Relaxed structures: Mg2Al3B10

The amount of Ga in Mg2Al3B10 was varied, by putting it in place of one Al atom (site 1 of 2) in cells of 60 and 30 atoms. In each cell the atoms and the lattice relaxed.

Ga substituting for Al (site 1 of 2) in Mg2Al3B10 (P6/mmm), 8.33% Ga, relaxed in r2SCAN:
{"group": "P6/mmm", "cell": {"a": 6.051, "c": 16.717}, "sites": [["Al", "2e", 0, 0, 0.4001], ["Al", "3f", 0, 0.5, 0], ["Al", "6i", 0, 0.5, 0.4001], ["B", "2d", "1/3", "2/3", 0.5], ["B", "4h", "1/3", "2/3", 0.0948], ["B", "4h", "1/3", "2/3", 0.3088], ["B", "6m", 0.1667, 0.3333, 0.5], ["B", "12o", 0.1667, 0.3333, 0.3086], ["B", "12o", 0.1672, 0.3343, 0.0955], ["Ga", "1a", 0, 0, 0], ["Mg", "2e", 0, 0, 0.201], ["Mg", "6i", 0, 0.5, 0.2012]]}

Ga substituting for Al (site 1 of 2) in Mg2Al3B10 (P6/mmm), 8.33% Ga, relaxed in PBEsol:
{"group": "P6/mmm", "cell": {"a": 6.051, "c": 16.676}, "sites": [["Al", "2e", 0, 0, 0.4002], ["Al", "3f", 0, 0.5, 0], ["Al", "6i", 0, 0.5, 0.4002], ["B", "2d", "1/3", "2/3", 0.5], ["B", "4h", "1/3", "2/3", 0.0947], ["B", "4h", "1/3", "2/3", 0.3087], ["B", "6m", 0.1667, 0.3333, 0.5], ["B", "12o", 0.1667, 0.3333, 0.3085], ["B", "12o", 0.1671, 0.3343, 0.0955], ["Ga", "1a", 0, 0, 0], ["Mg", "2e", 0, 0, 0.201], ["Mg", "6i", 0, 0.5, 0.2012]]}

Ga substituting for Al (site 1 of 2) in Mg2Al3B10 (P6/mmm), 8.33% Ga, relaxed in HSE06:
{"group": "P6/mmm", "cell": {"a": 6.042, "c": 16.739}, "sites": [["Al", "2e", 0, 0, 0.4003], ["Al", "3f", 0, 0.5, 0], ["Al", "6i", 0, 0.5, 0.4003], ["B", "2d", "1/3", "2/3", 0.5], ["B", "4h", "1/3", "2/3", 0.0948], ["B", "4h", "1/3", "2/3", 0.309], ["B", "6m", 0.1667, 0.3333, 0.5], ["B", "12o", 0.1667, 0.3333, 0.3088], ["B", "12o", 0.1671, 0.3343, 0.0955], ["Ga", "1a", 0, 0, 0], ["Mg", "2e", 0, 0, 0.2012], ["Mg", "6i", 0, 0.5, 0.2014]]}

Ga substituting for Al (site 1 of 2) in Mg2Al3B10 (P6/mmm), 16.7% Ga, relaxed in r2SCAN:
{"group": "P6/mmm", "cell": {"a": 3.029, "c": 33.489}, "sites": [["Al", "1b", 0, 0, 0.5], ["Al", "2e", 0, 0, 0.2014], ["Al", "2e", 0, 0, 0.3006], ["B", "4h", "1/3", "2/3", 0.0497], ["B", "4h", "1/3", "2/3", 0.1556], ["B", "4h", "1/3", "2/3", 0.251], ["B", "4h", "1/3", "2/3", 0.3464], ["B", "4h", "1/3", "2/3", 0.453], ["Ga", "1a", 0, 0, 0], ["Mg", "2e", 0, 0, 0.1019], ["Mg", "2e", 0, 0, 0.4001]]}

Ga substituting for Al (site 1 of 2) in Mg2Al3B10 (P6/mmm), 16.7% Ga, relaxed in PBEsol:
{"group": "P6/mmm", "cell": {"a": 3.028, "c": 33.424}, "sites": [["Al", "1b", 0, 0, 0.5], ["Al", "2e", 0, 0, 0.2015], ["Al", "2e", 0, 0, 0.3006], ["B", "4h", "1/3", "2/3", 0.0499], ["B", "4h", "1/3", "2/3", 0.1557], ["B", "4h", "1/3", "2/3", 0.2511], ["B", "4h", "1/3", "2/3", 0.3465], ["B", "4h", "1/3", "2/3", 0.4531], ["Ga", "1a", 0, 0, 0], ["Mg", "2e", 0, 0, 0.102], ["Mg", "2e", 0, 0, 0.4001]]}

Ga substituting for Al (site 1 of 2) in Mg2Al3B10 (P6/mmm), 16.7% Ga, relaxed in HSE06:
{"group": "P6/mmm", "cell": {"a": 3.024, "c": 33.555}, "sites": [["Al", "1b", 0, 0, 0.5], ["Al", "2e", 0, 0, 0.2013], ["Al", "2e", 0, 0, 0.3008], ["B", "4h", "1/3", "2/3", 0.0498], ["B", "4h", "1/3", "2/3", 0.1556], ["B", "4h", "1/3", "2/3", 0.251], ["B", "4h", "1/3", "2/3", 0.3464], ["B", "4h", "1/3", "2/3", 0.4531], ["Ga", "1a", 0, 0, 0], ["Mg", "2e", 0, 0, 0.1018], ["Mg", "2e", 0, 0, 0.4003]]}
